Relaxed structures from a DFT study of F on O's site next to interstitial H in ZrO2 (P21/c)

They can include metastable forms and reference structures, such as a clean host or a free molecule. Learned potentials proposed many of the starting structures, and made any amorphous part.

A periodic cell (FHO95Zr48, charge +2), relaxed in HSE06:
145
Lattice="-4.2653 -10.3944 -5.2491 4.2653 -10.3944 5.2491 -11.1837 5.1972 5.2491" pbc="T T T"
Zr -3.313 -10.138 -3.73
O -4.934 -9.058 -2.739
O -4.431 -11.701 -2.518
O -4.477 -6.528 -2.5
O -2.627 -14.702 -1.826
O -7.754 -9.571 -1.797
O -2.598 -9.481 -1.836
O -2.623 -4.29 -1.795
Zr -5.971 -10.518 -1.568
Zr -6.043 -5.418 -1.522
Zr -3.794 -13.207 -1.09
Zr -8.963 -8.024 -1.102
Zr -3.781 -7.99 -1.089
O -7.175 -12.263 -0.946
O -2.105 -17.298 -0.79
O -2.106 -12.086 -0.794
O -12.391 -6.911 -0.795
O -7.244 -6.926 -0.813
O -2.095 -6.884 -0.78
O -0.222 -19.515 -0.117
O -5.404 -14.319 -0.126
O -0.247 -14.324 -0.117
O -10.533 -9.149 -0.118
O -5.364 -9.113 -0.125
O -0.235 -9.114 -0.12
O -10.519 -3.939 -0.118
O -5.273 -3.937 -0.079
O -0.238 -3.905 -0.116
O -4.978 -11.645 0.105
O -10.063 -6.477 0.116
O -4.939 -6.473 0.128
O -3.07 -13.873 0.793
O -8.212 -8.694 0.784
O -3.051 -8.673 0.804
O -13.335 -3.465 0.781
O -8.183 -3.508 0.792
F -2.996 -3.499 0.832
Zr -1.338 -17.964 1.085
Zr -1.351 -12.766 1.086
Zr -11.638 -7.582 1.101
Zr -6.52 -7.601 1.087
Zr -1.336 -7.571 1.098
Zr -11.627 -2.365 1.094
Zr -6.495 -2.38 1.092
Zr -1.202 -2.304 1.092
Zr -6.477 -12.818 1.154
Zr -4.238 -15.387 1.529
Zr 0.897 -15.376 1.533
Zr -9.409 -10.186 1.523
Zr -4.252 -10.174 1.523
Zr 0.898 -10.165 1.518
Zr -9.411 -4.985 1.522
Zr 0.896 -4.97 1.528
Zr -4.232 0.199 1.525
Zr -4.329 -5.079 1.587
O -2.528 -16.474 1.832
O -7.672 -11.288 1.758
O -2.546 -11.278 1.829
O -12.82 -6.073 1.824
O -7.696 -6.105 1.834
O -2.56 -6.056 1.822
O -7.681 -0.891 1.821
O -2.509 -0.92 1.826
O -5.813 -14.265 2.511
O -0.679 -14.242 2.509
O -10.981 -9.066 2.507
O -5.822 -9.056 2.501
O -0.672 -9.055 2.506
O -10.971 -3.854 2.5
O -5.866 -3.892 2.529
O -0.691 -3.816 2.506
O -5.796 1.322 2.505
O -5.36 -16.932 2.742
O -10.519 -11.726 2.737
O -5.361 -11.74 2.745
O -0.217 -11.725 2.733
O -10.511 -6.537 2.744
O -5.358 -6.522 2.741
O -0.236 -6.519 2.745
O -5.367 -1.37 2.74
O -10.507 -1.326 2.741
O -8.637 -14.698 3.413
O -3.481 -14.705 3.423
O -8.645 -9.514 3.4
O -3.502 -9.507 3.422
O 1.65 -9.505 3.421
O -8.667 -4.321 3.426
O -3.486 -4.232 3.375
O -8.636 0.889 3.411
Zr -6.932 -15.821 3.729
Zr -12.088 -10.609 3.726
Zr -6.932 -10.61 3.711
Zr -1.795 -10.597 3.721
Zr -6.994 -5.451 3.735
Zr -12.069 -5.406 3.722
Zr -1.789 -5.424 3.725
Zr -12.08 -0.202 3.72
Zr -6.937 -0.218 3.714
H -2.549 -2.626 3.808
Zr -9.838 -13.204 4.14
Zr 0.434 -13.162 4.082
Zr -9.86 -8.031 4.15
Zr -9.847 -2.806 4.146
Zr -9.823 2.376 4.134
Zr -4.683 -13.218 4.161
Zr -4.697 -8.024 4.168
Zr 0.453 -8.016 4.155
Zr -4.862 -2.872 4.157
O -8.12 -12.096 4.436
O -2.959 -12.114 4.456
O 2.172 -12.118 4.487
O -8.151 -6.932 4.464
O -2.996 -6.885 4.455
O -8.119 -1.717 4.453
O -6.267 -9.143 5.128
O -1.112 -9.137 5.132
O -6.319 -3.966 5.146
O -5.791 -11.663 5.364
O -0.624 -11.674 5.367
O -10.953 -11.649 5.366
O -10.96 -6.454 5.365
O -5.817 -6.475 5.368
O -0.657 -6.461 5.367
O -5.791 -1.293 5.358
O -10.953 -1.245 5.367
O -10.917 3.961 5.362
O -9.098 -8.696 6.048
O -3.931 -8.691 6.037
O -9.098 -3.479 6.049
O -3.957 -3.49 6.015
O -9.097 1.717 6.045
O 1.216 -8.695 6.057
Zr -7.384 -7.587 6.357
Zr -2.22 -7.581 6.351
Zr -7.401 -2.377 6.366
Zr -5.135 -10.182 6.768
Zr -5.133 -4.993 6.789
O -8.575 -11.278 7.09
O -8.585 -6.094 7.088
O -3.424 -6.097 7.085
O -8.587 -0.885 7.083
O -6.702 -9.062 7.754
O -6.71 -3.864 7.76
O -6.252 -6.533 7.995
Zr -7.823 -5.404 8.963

A periodic cell (FHO95Zr48), relaxed in HSE06:
145
Lattice="-4.2653 -10.3944 -5.2491 4.2653 -10.3944 5.2491 -11.1837 5.1972 5.2491" pbc="T T T"
Zr -3.365 -10.183 -3.735
O -4.937 -9.068 -2.752
O -4.478 -11.74 -2.504
O -4.472 -6.528 -2.522
O -2.596 -9.533 -1.858
O -2.606 -14.693 -1.831
O -7.795 -9.575 -1.825
O -2.594 -4.303 -1.835
Zr -6.046 -10.619 -1.533
Zr -6.062 -5.423 -1.429
Zr -3.818 -13.22 -1.092
Zr -8.959 -8.049 -1.124
Zr -3.78 -8.021 -1.14
O -7.166 -7.08 -0.939
O -2.105 -17.284 -0.781
O -7.233 -12.127 -0.805
O -2.107 -12.108 -0.779
O -12.386 -6.911 -0.794
O -2.035 -6.947 -0.83
O -0.228 -19.523 -0.121
O -5.389 -14.33 -0.122
O -0.228 -14.325 -0.118
O -10.528 -9.135 -0.123
O -5.368 -9.128 -0.129
O -0.205 -9.144 -0.126
O -10.557 -3.921 -0.114
O -5.321 -3.869 -0.136
O -0.222 -3.94 -0.118
O -4.923 -11.656 0.119
O -4.691 -6.554 0.064
O -10.053 -6.444 0.123
H -6.526 -5.575 0.638
O -3.064 -13.884 0.807
O -8.187 -8.672 0.768
O -3.008 -8.741 0.758
O -13.355 -3.48 0.79
O -8.213 -3.536 0.804
O -3.046 -3.509 0.801
Zr -6.436 -7.54 0.972
Zr -1.351 -17.952 1.115
Zr -6.482 -12.78 1.098
Zr -1.345 -12.782 1.117
Zr -11.642 -7.584 1.1
Zr -1.351 -7.578 1.094
Zr -6.495 -2.384 1.099
Zr -1.351 -2.394 1.102
Zr -11.666 -2.343 1.089
Zr -4.238 -15.388 1.535
Zr 0.877 -15.371 1.536
Zr -9.381 -10.154 1.518
Zr -4.244 -10.167 1.52
Zr 0.9 -10.176 1.531
Zr -4.322 -5.002 1.494
Zr 0.895 -4.981 1.533
Zr -9.518 -4.922 1.52
Zr -4.248 0.21 1.515
O -2.532 -16.46 1.841
O -7.682 -11.278 1.819
O -12.836 -6.098 1.819
O -2.57 -6.113 1.831
O -7.7 -0.908 1.836
O -2.535 -0.894 1.825
O -2.547 -11.305 1.853
F -7.98 -6.361 2.011
O -5.816 -14.261 2.512
O -0.672 -14.254 2.515
O -10.962 -9.052 2.506
O -0.667 -9.06 2.501
O -5.796 -9.037 2.482
O -5.869 -3.865 2.518
O -0.677 -3.873 2.508
O -10.989 -3.849 2.496
O -5.829 1.324 2.493
O -5.363 -16.94 2.743
O -10.508 -11.717 2.745
O -5.363 -11.732 2.745
O -5.473 -6.507 2.727
O -0.224 -6.529 2.747
O -10.509 -1.335 2.744
O -5.368 -1.349 2.737
O -0.21 -11.721 2.752
O -10.537 -6.518 2.757
O -8.636 -14.696 3.424
O -8.626 -9.472 3.402
O -3.487 -9.489 3.412
O 1.662 -9.488 3.419
O -8.636 -4.314 3.373
O -3.533 -4.324 3.399
O -8.635 0.893 3.41
O -3.51 -14.732 3.464
Zr -6.929 -15.82 3.718
Zr -12.08 -10.61 3.728
Zr -6.926 -10.598 3.705
Zr -1.785 -10.615 3.725
Zr -12.101 -5.436 3.741
Zr -1.808 -5.417 3.708
Zr -12.074 -0.221 3.724
Zr -6.932 -0.227 3.72
Zr -6.921 -5.376 3.806
Zr 0.48 -13.208 4.144
Zr -4.708 -8.015 4.133
Zr -4.679 -2.815 4.144
Zr -9.848 -13.204 4.152
Zr -4.698 -13.214 4.153
Zr -9.838 -8.006 4.163
Zr 0.455 -8.007 4.151
Zr -9.838 -2.817 4.16
Zr -9.838 2.377 4.154
O -8.138 -12.078 4.449
O -2.997 -12.106 4.468
O 2.175 -12.09 4.472
O -8.147 -6.857 4.506
O -3.01 -6.894 4.456
O -8.131 -1.707 4.464
O -6.268 -9.119 5.117
O -1.118 -9.121 5.12
O -6.263 -3.936 5.144
O -10.956 -11.655 5.364
O -5.807 -11.652 5.366
O -0.667 -11.645 5.369
O -10.961 -6.472 5.387
O -5.803 -6.451 5.379
O -0.669 -6.46 5.367
O -10.934 -1.271 5.378
O -5.8 -1.265 5.369
O -10.946 3.925 5.37
O -9.084 -8.689 6.04
O -3.939 -8.695 6.023
O -9.059 -3.513 6.027
O -3.935 -3.49 6.043
O -9.077 1.695 6.04
O 1.203 -8.677 6.055
Zr -2.229 -7.582 6.335
Zr -7.382 -7.574 6.362
Zr -7.371 -2.364 6.359
Zr -5.132 -10.173 6.771
Zr -5.123 -4.975 6.796
O -8.577 -11.268 7.075
O -8.579 -6.097 7.107
O -3.426 -6.096 7.089
O -8.581 -0.902 7.093
O -6.696 -9.059 7.753
O -6.698 -3.853 7.758
O -6.243 -6.528 8.001
Zr -7.814 -5.412 8.983

A periodic cell (FHO95Zr48, charge +2), relaxed in DD-r2SCAN (20.6% exact exchange):
145
Lattice="-4.2734 -10.3983 -5.2344 4.2734 -10.3983 5.2344 -11.1317 5.1992 5.2344" pbc="T T T"
Zr -3.318 -10.146 -3.719
O -4.937 -9.057 -2.725
O -4.423 -11.706 -2.515
O -4.465 -6.531 -2.497
O -2.646 -14.732 -1.797
O -7.757 -9.598 -1.767
O -2.616 -9.511 -1.808
O -2.639 -4.315 -1.765
Zr -5.963 -10.518 -1.558
Zr -6.029 -5.412 -1.517
Zr -3.787 -13.204 -1.085
Zr -8.941 -8.019 -1.097
Zr -3.776 -7.987 -1.085
O -7.146 -12.28 -0.956
O -2.083 -17.329 -0.808
O -2.082 -12.116 -0.813
O -7.206 -6.952 -0.831
O -12.338 -6.939 -0.814
O -2.071 -6.914 -0.801
O -0.228 -19.524 -0.11
O -5.396 -14.325 -0.119
O -0.253 -14.331 -0.109
O -10.51 -9.152 -0.11
O -5.355 -9.118 -0.116
O -0.241 -9.119 -0.112
O -10.497 -3.94 -0.11
O -5.265 -3.937 -0.073
O -0.245 -3.909 -0.108
O -4.955 -11.648 0.099
O -10.026 -6.474 0.11
O -4.916 -6.471 0.122
O -3.076 -13.85 0.814
O -8.204 -8.668 0.806
O -3.057 -8.649 0.826
O -8.175 -3.48 0.812
O -13.314 -3.437 0.804
F -3.005 -3.468 0.852
Zr -1.328 -17.974 1.084
Zr -1.34 -12.775 1.085
Zr -11.599 -7.589 1.099
Zr -6.494 -7.605 1.087
Zr -1.326 -7.578 1.096
Zr -11.587 -2.369 1.093
Zr -6.47 -2.384 1.09
Zr -1.192 -2.308 1.088
Zr -6.454 -12.824 1.152
Zr -4.222 -15.396 1.526
Zr 0.9 -15.385 1.529
Zr -9.376 -10.192 1.52
Zr -4.235 -10.181 1.521
Zr 0.9 -10.173 1.514
Zr -9.379 -4.99 1.519
Zr 0.898 -4.975 1.525
Zr -4.217 0.196 1.523
Zr -4.306 -5.08 1.578
O -7.626 -11.267 1.734
O -2.495 -16.453 1.806
O -2.513 -11.255 1.803
O -7.647 -6.078 1.808
O -12.757 -6.048 1.797
O -2.524 -6.028 1.791
O -7.631 -0.863 1.795
O -2.483 -0.901 1.807
O -5.793 -14.266 2.513
O -0.674 -14.245 2.509
O -10.946 -9.065 2.508
O -5.802 -9.055 2.502
O -0.667 -9.054 2.507
O -10.937 -3.851 2.501
O -5.843 -3.889 2.527
O -0.69 -3.812 2.507
O -5.776 1.327 2.506
O -5.325 -16.939 2.729
O -10.472 -11.731 2.726
O -5.327 -11.744 2.732
O -0.198 -11.73 2.719
O -10.462 -6.541 2.731
O -5.325 -6.526 2.729
O -0.216 -6.522 2.732
O -5.332 -1.37 2.728
O -10.458 -1.328 2.728
O -8.617 -14.726 3.427
O -3.475 -14.735 3.436
O -8.624 -9.541 3.413
O -3.497 -9.536 3.436
O 1.642 -9.532 3.433
O -8.647 -4.346 3.44
O -3.475 -4.254 3.384
O -8.616 0.864 3.426
Zr -6.896 -15.819 3.72
Zr -12.038 -10.606 3.718
Zr -6.895 -10.606 3.703
Zr -1.773 -10.595 3.712
Zr -12.017 -5.402 3.713
Zr -6.957 -5.446 3.726
Zr -1.766 -5.42 3.715
Zr -12.029 -0.196 3.712
Zr -6.9 -0.212 3.706
H -2.504 -2.632 3.789
Zr -9.795 -13.201 4.131
Zr -4.654 -13.215 4.15
Zr 0.45 -13.162 4.072
Zr -9.816 -8.027 4.139
Zr 0.468 -8.013 4.144
Zr -4.83 -2.866 4.147
Zr -9.803 -2.8 4.135
Zr -9.779 2.383 4.123
Zr -4.669 -8.02 4.157
O -8.06 -12.125 4.403
O -2.913 -12.144 4.422
O -8.088 -6.959 4.429
O -2.951 -6.91 4.42
O -8.059 -1.743 4.419
O 2.198 -12.14 4.458
O -6.236 -9.146 5.122
O -1.096 -9.141 5.126
O -6.284 -3.966 5.138
O -10.894 -11.65 5.346
O -5.745 -11.663 5.344
O -0.593 -11.675 5.348
O -10.899 -6.453 5.344
O -5.771 -6.472 5.348
O -0.626 -6.46 5.347
O -5.747 -1.287 5.34
O -10.892 -1.242 5.347
O -10.858 3.965 5.342
O -3.914 -8.666 6.044
O -3.935 -3.468 6.018
O -9.067 -8.671 6.055
O 1.22 -8.674 6.063
O -9.067 -3.453 6.055
O -9.067 1.747 6.052
Zr -7.336 -7.593 6.34
Zr -2.187 -7.587 6.335
Zr -7.353 -2.38 6.35
Zr -5.093 -10.189 6.75
Zr -5.093 -4.998 6.77
O -8.504 -11.255 7.049
O -8.514 -6.07 7.047
O -3.367 -6.071 7.045
O -8.516 -0.856 7.041
O -6.658 -9.061 7.74
O -6.667 -3.86 7.745
O -6.195 -6.536 7.968
Zr -7.763 -5.398 8.939

A periodic cell (FHO95Zr48), relaxed in DD-r2SCAN (20.6% exact exchange):
145
Lattice="-4.2734 -10.3983 -5.2344 4.2734 -10.3983 5.2344 -11.1317 5.1992 5.2344" pbc="T T T"
Zr -3.37 -10.189 -3.722
O -4.941 -9.07 -2.736
O -4.465 -11.745 -2.503
O -4.46 -6.535 -2.518
O -2.622 -14.724 -1.802
O -7.808 -9.621 -1.795
O -2.615 -9.558 -1.829
O -2.611 -4.329 -1.805
Zr -6.034 -10.616 -1.528
Zr -6.056 -5.424 -1.424
Zr -3.811 -13.218 -1.088
Zr -8.935 -8.048 -1.13
Zr -3.775 -8.016 -1.133
O -7.113 -7.138 -0.991
O -2.082 -17.319 -0.8
O -7.194 -12.161 -0.827
O -2.085 -12.137 -0.798
O -2.018 -6.969 -0.845
O -12.332 -6.937 -0.812
O -0.235 -19.53 -0.112
O -5.378 -14.339 -0.114
O -0.235 -14.331 -0.11
O -10.505 -9.141 -0.118
O -5.357 -9.134 -0.121
O -0.212 -9.147 -0.119
O -10.534 -3.926 -0.107
O -5.307 -3.878 -0.121
O -0.225 -3.941 -0.111
O -4.901 -11.657 0.112
O -4.688 -6.54 0.068
O -10.007 -6.446 0.115
H -6.597 -5.589 0.561
O -3.072 -13.859 0.829
O -8.176 -8.652 0.776
O -3.013 -8.714 0.78
O -13.33 -3.455 0.81
O -8.202 -3.513 0.821
O -3.043 -3.482 0.824
Zr -6.427 -7.547 0.961
Zr -1.342 -17.963 1.116
Zr -6.458 -12.789 1.095
Zr -1.336 -12.791 1.116
Zr -11.599 -7.59 1.097
Zr -1.336 -7.587 1.09
Zr -6.468 -2.394 1.095
Zr -1.333 -2.396 1.1
Zr -11.626 -2.348 1.088
Zr -4.221 -15.397 1.529
Zr 0.878 -15.383 1.535
Zr -9.351 -10.163 1.511
Zr -4.229 -10.174 1.515
Zr 0.903 -10.186 1.529
Zr -4.281 -5.001 1.495
Zr 0.901 -4.987 1.529
Zr -9.481 -4.93 1.517
Zr -4.23 0.202 1.51
O -2.498 -16.434 1.806
O -7.635 -11.256 1.791
O -2.514 -11.28 1.825
O -12.772 -6.072 1.792
O -2.53 -6.088 1.806
O -7.652 -0.885 1.807
O -2.497 -0.865 1.795
F -7.95 -6.366 2.023
O -5.799 -14.261 2.511
O -0.668 -14.257 2.518
O -10.928 -9.054 2.505
O -0.661 -9.062 2.5
O -5.781 -9.033 2.478
O -10.952 -3.851 2.495
O -5.846 -3.871 2.512
O -0.669 -3.871 2.508
O -5.809 1.327 2.49
O -5.33 -16.948 2.726
O -10.457 -11.722 2.731
O -5.329 -11.736 2.73
O -0.192 -11.728 2.739
O -10.491 -6.523 2.746
O -5.447 -6.504 2.702
O -0.201 -6.535 2.733
O -5.335 -1.357 2.72
O -10.46 -1.338 2.73
O -8.615 -14.726 3.436
O -8.601 -9.492 3.407
O -3.486 -9.517 3.424
O 1.653 -9.518 3.435
O -3.522 -4.351 3.415
O -8.608 -4.331 3.379
O -8.611 0.87 3.42
O -3.511 -14.765 3.474
Zr -6.891 -15.819 3.708
Zr -12.029 -10.609 3.719
Zr -6.89 -10.595 3.693
Zr -1.766 -10.613 3.714
Zr -12.05 -5.431 3.731
Zr -1.78 -5.414 3.701
Zr -12.023 -0.214 3.714
Zr -6.894 -0.222 3.708
Zr -6.886 -5.378 3.795
Zr -9.805 -13.202 4.142
Zr -4.67 -13.213 4.14
Zr 0.491 -13.208 4.134
Zr -4.683 -8.009 4.117
Zr 0.471 -8.006 4.141
Zr -9.793 -2.812 4.147
Zr -4.651 -2.811 4.133
Zr -9.792 2.383 4.142
Zr -9.795 -8.003 4.153
O -8.08 -12.103 4.417
O -2.951 -12.138 4.432
O 2.208 -12.121 4.438
O -2.966 -6.921 4.419
O -8.072 -1.73 4.432
O -8.095 -6.877 4.488
O -6.238 -9.124 5.107
O -1.102 -9.129 5.111
O -6.231 -3.939 5.137
O -10.896 -11.656 5.345
O -5.76 -11.655 5.344
O -0.634 -11.65 5.347
O -0.639 -6.461 5.344
O -5.753 -1.264 5.347
O -10.882 3.931 5.348
O -10.902 -6.47 5.367
O -5.755 -6.453 5.355
O -10.874 -1.267 5.356
O -9.051 -8.672 6.046
O -3.923 -8.672 6.025
O -9.025 -3.491 6.03
O -3.918 -3.466 6.048
O -9.042 1.722 6.045
O 1.203 -8.654 6.066
Zr -7.335 -7.583 6.347
Zr -2.198 -7.59 6.316
Zr -7.322 -2.37 6.342
Zr -5.09 -10.182 6.751
Zr -5.083 -4.981 6.777
O -8.507 -11.248 7.037
O -3.37 -6.073 7.047
O -8.509 -6.075 7.071
O -8.509 -0.878 7.054
O -6.652 -9.062 7.739
O -6.656 -3.852 7.744
O -6.184 -6.533 7.973
Zr -7.754 -5.409 8.96

A periodic cell (FHO95Zr48, charge +2), relaxed in r2SCAN:
145
Lattice="-4.2817 -10.4501 -5.2588 4.2817 -10.4501 5.2588 -11.1779 5.2251 5.2588" pbc="T T T"
Zr -3.327 -10.192 -3.738
O -4.954 -9.102 -2.738
O -4.431 -11.765 -2.525
O -4.475 -6.565 -2.508
O -2.652 -14.808 -1.802
O -7.783 -9.65 -1.77
O -2.622 -9.561 -1.812
O -2.646 -4.339 -1.77
Zr -5.98 -10.573 -1.563
Zr -6.047 -5.444 -1.522
Zr -3.8 -13.274 -1.093
Zr -8.973 -8.064 -1.105
Zr -3.789 -8.032 -1.092
O -7.17 -12.344 -0.964
O -2.09 -17.418 -0.816
O -2.088 -12.179 -0.822
O -12.381 -6.976 -0.822
O -7.23 -6.989 -0.84
O -2.078 -6.951 -0.809
O -0.233 -19.622 -0.111
O -5.417 -14.398 -0.12
O -0.256 -14.403 -0.111
O -10.551 -9.198 -0.112
O -5.378 -9.164 -0.117
O -0.245 -9.164 -0.114
O -10.538 -3.961 -0.112
O -5.288 -3.958 -0.075
O -0.249 -3.929 -0.11
O -4.97 -11.705 0.101
O -10.058 -6.506 0.112
O -4.93 -6.504 0.123
O -3.088 -13.916 0.823
O -8.234 -8.708 0.814
O -3.069 -8.689 0.834
O -13.362 -3.451 0.812
O -8.206 -3.495 0.821
F -3.019 -3.479 0.862
Zr -1.333 -18.059 1.091
Zr -1.344 -12.834 1.092
Zr -11.639 -7.623 1.106
Zr -6.517 -7.639 1.094
Zr -1.33 -7.611 1.103
Zr -11.628 -2.376 1.1
Zr -6.493 -2.392 1.097
Zr -1.196 -2.315 1.096
Zr -6.476 -12.883 1.158
Zr -4.241 -15.468 1.53
Zr 0.899 -15.457 1.534
Zr -9.413 -10.239 1.524
Zr -4.254 -10.227 1.526
Zr 0.9 -10.219 1.519
Zr -9.417 -5.01 1.524
Zr 0.897 -4.995 1.53
Zr -4.235 0.201 1.527
Zr -4.326 -5.102 1.584
O -7.655 -11.32 1.739
O -2.506 -16.532 1.809
O -2.524 -11.308 1.807
O -12.804 -6.075 1.801
O -7.677 -6.105 1.812
O -2.535 -6.055 1.795
O -7.661 -0.865 1.799
O -2.492 -0.9 1.809
O -5.82 -14.336 2.524
O -0.683 -14.315 2.519
O -10.992 -9.11 2.518
O -5.829 -9.099 2.513
O -0.676 -9.099 2.517
O -10.982 -3.87 2.512
O -5.872 -3.907 2.537
O -0.698 -3.83 2.518
O -5.803 1.334 2.517
O -5.344 -17.024 2.743
O -10.509 -11.79 2.739
O -5.346 -11.803 2.746
O -0.199 -11.789 2.732
O -10.499 -6.574 2.744
O -5.344 -6.559 2.742
O -0.217 -6.556 2.746
O -5.351 -1.378 2.741
O -10.496 -1.335 2.742
O -8.652 -14.803 3.448
O -8.659 -9.591 3.433
O -3.494 -4.281 3.406
O -8.651 0.865 3.446
O -3.492 -14.811 3.457
O -3.513 -9.586 3.457
O 1.643 -9.582 3.454
O -8.683 -4.37 3.461
Zr -6.924 -15.903 3.739
Zr -12.083 -10.663 3.737
Zr -6.923 -10.664 3.722
Zr -1.782 -10.653 3.732
Zr -6.985 -5.477 3.745
Zr -1.776 -5.451 3.735
Zr -12.062 -5.433 3.732
Zr -12.075 -0.201 3.732
Zr -6.928 -0.217 3.725
H -2.515 -2.653 3.807
Zr -9.837 -13.272 4.148
Zr 0.445 -13.232 4.091
Zr -9.821 2.39 4.14
Zr -4.678 -13.286 4.167
Zr -9.858 -8.072 4.156
Zr -4.693 -8.064 4.174
Zr 0.462 -8.057 4.161
Zr -4.855 -2.884 4.163
Zr -9.846 -2.818 4.153
O -8.095 -12.188 4.42
O -2.929 -12.207 4.438
O -8.123 -6.997 4.445
O -2.967 -6.948 4.436
O -8.094 -1.754 4.435
O 2.201 -12.203 4.473
O -6.268 -9.193 5.144
O -1.109 -9.188 5.148
O -6.317 -3.987 5.16
O -10.936 -11.707 5.372
O -5.77 -11.72 5.37
O -0.599 -11.732 5.373
O -10.94 -6.484 5.37
O -5.795 -6.503 5.374
O -0.631 -6.492 5.374
O -5.771 -1.293 5.365
O -10.935 -1.247 5.373
O -10.9 3.986 5.368
O -9.106 -8.711 6.087
O -3.935 -8.706 6.077
O 1.216 -8.714 6.096
O -9.107 -3.466 6.088
O -3.957 -3.482 6.051
O -9.107 1.758 6.085
Zr -7.368 -7.626 6.372
Zr -2.201 -7.621 6.366
Zr -7.385 -2.387 6.381
Zr -5.123 -10.235 6.78
Zr -5.121 -5.018 6.799
O -8.544 -11.308 7.078
O -8.553 -6.096 7.074
O -3.388 -6.099 7.073
O -8.556 -0.858 7.07
O -6.695 -9.106 7.775
O -6.704 -3.879 7.78
O -6.224 -6.57 8.006
Zr -7.801 -5.43 8.983

A periodic cell (FHO95Zr48), relaxed in r2SCAN:
145
Lattice="-4.2817 -10.4501 -5.2588 4.2817 -10.4501 5.2588 -11.1779 5.2251 5.2588" pbc="T T T"
Zr -3.379 -10.236 -3.742
O -4.958 -9.114 -2.75
O -4.475 -11.805 -2.514
O -4.469 -6.567 -2.529
O -2.628 -14.799 -1.807
O -7.831 -9.668 -1.801
O -2.622 -9.609 -1.833
O -2.618 -4.354 -1.809
Zr -6.051 -10.674 -1.534
Zr -6.073 -5.454 -1.43
Zr -3.825 -13.289 -1.096
Zr -8.968 -8.091 -1.136
Zr -3.789 -8.06 -1.142
O -7.141 -7.17 -0.995
O -2.023 -7.008 -0.854
O -2.089 -17.407 -0.807
O -7.22 -12.223 -0.834
O -2.092 -12.2 -0.806
O -12.376 -6.974 -0.82
O -0.239 -19.628 -0.114
O -5.401 -14.411 -0.116
O -0.239 -14.403 -0.112
O -10.545 -9.187 -0.119
O -5.38 -9.179 -0.124
O -0.215 -9.193 -0.121
O -0.229 -3.961 -0.112
O -10.575 -3.945 -0.109
O -5.329 -3.896 -0.124
O -4.916 -11.714 0.114
O -4.696 -6.574 0.067
O -10.041 -6.477 0.117
H -6.608 -5.618 0.564
O -3.083 -13.927 0.836
O -3.025 -8.756 0.787
O -8.205 -8.695 0.783
O -13.378 -3.47 0.818
O -8.229 -3.533 0.827
O -3.056 -3.497 0.832
Zr -6.448 -7.581 0.966
Zr -1.347 -18.048 1.123
Zr -6.48 -12.848 1.102
Zr -1.34 -12.85 1.123
Zr -11.64 -7.623 1.105
Zr -1.341 -7.62 1.097
Zr -11.667 -2.355 1.095
Zr -6.49 -2.401 1.102
Zr -1.338 -2.404 1.107
Zr -4.24 -15.469 1.534
Zr 0.877 -15.455 1.539
Zr -9.388 -10.209 1.517
Zr -4.248 -10.22 1.52
Zr 0.903 -10.231 1.534
Zr -9.52 -4.95 1.523
Zr -4.303 -5.024 1.499
Zr 0.9 -5.007 1.534
Zr -4.248 0.209 1.515
O -2.511 -16.516 1.813
O -7.665 -11.31 1.795
O -2.526 -11.335 1.83
O -12.82 -6.1 1.797
O -2.541 -6.115 1.809
O -7.683 -0.888 1.813
O -2.509 -0.867 1.8
F -7.979 -6.393 2.025
O -5.826 -14.332 2.521
O -0.677 -14.328 2.528
O -10.973 -9.099 2.515
O -5.808 -9.077 2.488
O -0.67 -9.106 2.511
O -10.999 -3.869 2.506
O -5.874 -3.89 2.523
O -0.678 -3.89 2.519
O -5.837 1.334 2.501
O -5.349 -17.033 2.74
O -10.494 -11.781 2.745
O -5.348 -11.796 2.744
O -0.202 -6.568 2.747
O -5.466 -6.537 2.715
O -5.354 -1.364 2.735
O -10.497 -1.346 2.744
O -0.193 -11.787 2.754
O -10.529 -6.557 2.76
O -3.502 -9.567 3.444
O -8.636 -9.542 3.427
O -8.644 -4.354 3.401
O -3.539 -4.375 3.434
O -8.646 0.872 3.441
O -8.649 -14.801 3.456
O -3.526 -14.839 3.493
O 1.655 -9.568 3.455
Zr -6.919 -15.903 3.727
Zr -12.074 -10.666 3.738
Zr -6.917 -10.653 3.713
Zr -1.775 -10.671 3.734
Zr -1.789 -5.446 3.72
Zr -12.068 -0.22 3.734
Zr -6.921 -0.228 3.728
Zr -12.096 -5.463 3.751
Zr -6.913 -5.409 3.814
Zr -4.707 -8.054 4.134
Zr -4.675 -2.83 4.15
Zr -9.847 -13.273 4.159
Zr -4.694 -13.284 4.158
Zr 0.487 -13.278 4.151
Zr 0.465 -8.051 4.158
Zr -9.836 -8.048 4.17
Zr -9.835 -2.831 4.164
Zr -9.834 2.39 4.159
O -8.115 -12.166 4.434
O -2.969 -12.199 4.45
O -2.983 -6.958 4.435
O -8.107 -1.74 4.449
O 2.21 -12.184 4.455
O -8.129 -6.915 4.504
O -6.27 -9.17 5.13
O -1.116 -9.174 5.134
O -6.263 -3.959 5.16
O -10.938 -11.714 5.371
O -5.784 -11.712 5.37
O -0.64 -11.707 5.374
O -10.944 -6.502 5.394
O -5.779 -6.484 5.382
O -0.645 -6.492 5.37
O -10.916 -1.273 5.383
O -5.778 -1.269 5.374
O -10.924 3.952 5.375
O -9.091 -8.712 6.079
O -3.944 -8.714 6.057
O 1.2 -8.695 6.096
O -9.066 -3.505 6.064
O -3.939 -3.481 6.08
O -9.082 1.733 6.077
Zr -2.212 -7.623 6.348
Zr -7.367 -7.615 6.379
Zr -7.355 -2.377 6.373
Zr -5.119 -10.227 6.78
Zr -5.112 -5.001 6.806
O -8.546 -11.301 7.065
O -8.548 -6.102 7.099
O -3.391 -6.1 7.076
O -8.549 -0.879 7.082
O -6.689 -9.106 7.774
O -6.693 -3.87 7.779
O -6.213 -6.567 8.011
Zr -7.791 -5.44 9.004
